Relaxed structures: LaAl0.25Y0.75O3/KTa0.5Sb0.5O3 on LaScO3(001)

Each layer is strained to the substrate's lattice, and an alloy is one ordered cell. In a superlattice, the layers' middles were held while the interfaces relaxed.

Bulk KTa0.5Sb0.5O3, strained in its (001) plane, started from a⁻a⁻c⁻ tilts (KTa0.5Sb0.5O3), relaxed in r2SCAN:
{"group": "I4/mmm", "cell": {"a": 5.733, "c": 7.89}, "sites": [["K", "4d", 0, 0.5, 0.25], ["O", "4e", 0, 0, 0.2502], ["O", "8h", 0.2493, 0.2493, 0], ["Sb", "2b", 0, 0, 0.5], ["Ta", "2a", 0, 0, 0]]}

A superlattice of the two layers (3 Al, 11 K, 13 La, 72 O, 5 Sb, 6 Ta and 10 Y atoms), relaxed in r2SCAN:
120
Lattice="5.733 0 0 0 5.733 0 0.2631 -0.1509 49.5124" pbc="T T T"
O 4.023 1.03 -0.003
O 0.122 0.027 1.91
K 5.72 2.84 2.065
O 2.756 2.876 2.091
K 2.845 5.714 2.078
O 4.306 1.424 3.928
O 4.308 4.306 3.924
Sb 5.736 -0.004 3.954
O 1.43 1.42 4.004
Ta 2.85 2.86 3.967
O 1.421 4.303 4.001
K 2.87 -0.003 5.942
O 5.712 0 5.927
K 5.726 2.866 5.941
O 2.882 2.868 5.952
Ta 5.733 0 7.891
O 1.43 1.429 7.891
O 4.304 1.429 7.892
Sb 2.867 2.866 7.891
O 1.43 4.304 7.891
O 4.304 4.304 7.892
K 2.867 0 9.865
O 5.734 0 9.866
O 2.866 2.867 9.863
K 5.733 2.866 9.864
Sb 5.733 0 11.837
O 1.437 1.437 11.837
O 4.296 1.437 11.837
Ta 2.867 2.866 11.837
O 1.437 4.296 11.837
O 4.296 4.296 11.837
K 2.867 0 13.81
O 5.733 0 13.808
O 2.867 2.866 13.811
K 5.733 2.867 13.81
Ta 5.73 -0.006 15.779
O 1.407 1.422 15.762
O 4.289 1.424 15.808
Sb 2.849 2.862 15.772
O 1.407 4.302 15.755
O 4.289 4.301 15.804
K 2.83 -0.003 17.719
O 2.741 2.868 17.728
K 5.724 2.86 17.742
O 5.786 -0.022 17.783
O 4.224 1.412 19.583
O 4.232 4.294 19.628
Ta 2.895 2.875 19.713
Sb 5.677 0.002 19.756
O 1.434 1.383 19.897
O 1.457 4.346 19.921
O 3.066 2.756 21.611
O 5.341 -0.001 21.655
La 2.755 0.104 21.851
K 5.782 2.904 21.87
O 1.67 4.6 23.502
O 1.414 1.358 23.573
Y 2.969 2.842 23.832
Al 0.231 -0.031 24.042
O 4.449 1.158 24.184
O 4.728 4.256 24.26
La 5.779 2.647 25.81
La 3.097 5.539 25.778
O 0.72 0.145 25.886
O 2.349 3.096 25.95
O 4.091 1.093 27.397
O 4.756 3.937 27.46
Y 5.832 -0.021 28.133
Y 2.978 2.845 28.113
O 1.246 1.697 28.812
O 1.829 4.56 28.846
O 3.62 2.59 30.281
La 2.855 0.177 30.396
La 0.183 3.087 30.39
O 5.201 5.481 30.423
O 1.198 1.492 31.981
O 1.609 4.555 31.985
Al 5.835 -0.058 32.398
Y 2.968 2.808 32.398
O 4.327 1.062 32.811
O 4.738 4.125 32.814
O 0.747 0.144 34.38
La 5.779 2.538 34.391
La 3.093 5.447 34.403
O 2.347 3.03 34.52
O 4.119 1.032 35.984
O 4.764 3.902 36.005
Y 5.875 -0.081 36.676
Y 3.008 2.785 36.676
O 1.253 1.668 37.348
O 1.897 4.538 37.369
O 3.67 2.541 38.833
La 2.924 0.124 38.95
La 0.238 3.033 38.962
O 5.27 5.427 38.973
O 1.273 1.445 40.526
O 1.681 4.507 40.527
Al 5.895 -0.106 40.915
Y 3.045 2.763 40.919
O 4.387 1.011 41.33
O 4.804 4.076 41.347
O 0.788 0.083 42.861
La 5.861 2.49 42.893
La 3.126 5.405 42.898
O 2.427 2.985 43.022
O 4.153 0.933 44.495
O 4.928 3.76 44.593
Y 5.961 -0.135 45.104
Y 3.084 2.739 45.153
O 1.34 1.599 45.784
O 1.996 4.511 45.762
O 3.703 2.511 47.285
La 0.268 2.969 47.349
La 2.996 0.117 47.361
O 5.401 5.434 47.367
O 1.775 4.451 48.923
O 1.347 1.388 48.961
Ta 5.867 -0.142 49.454
Y 3.109 2.766 49.467
O 4.965 3.893 49.501
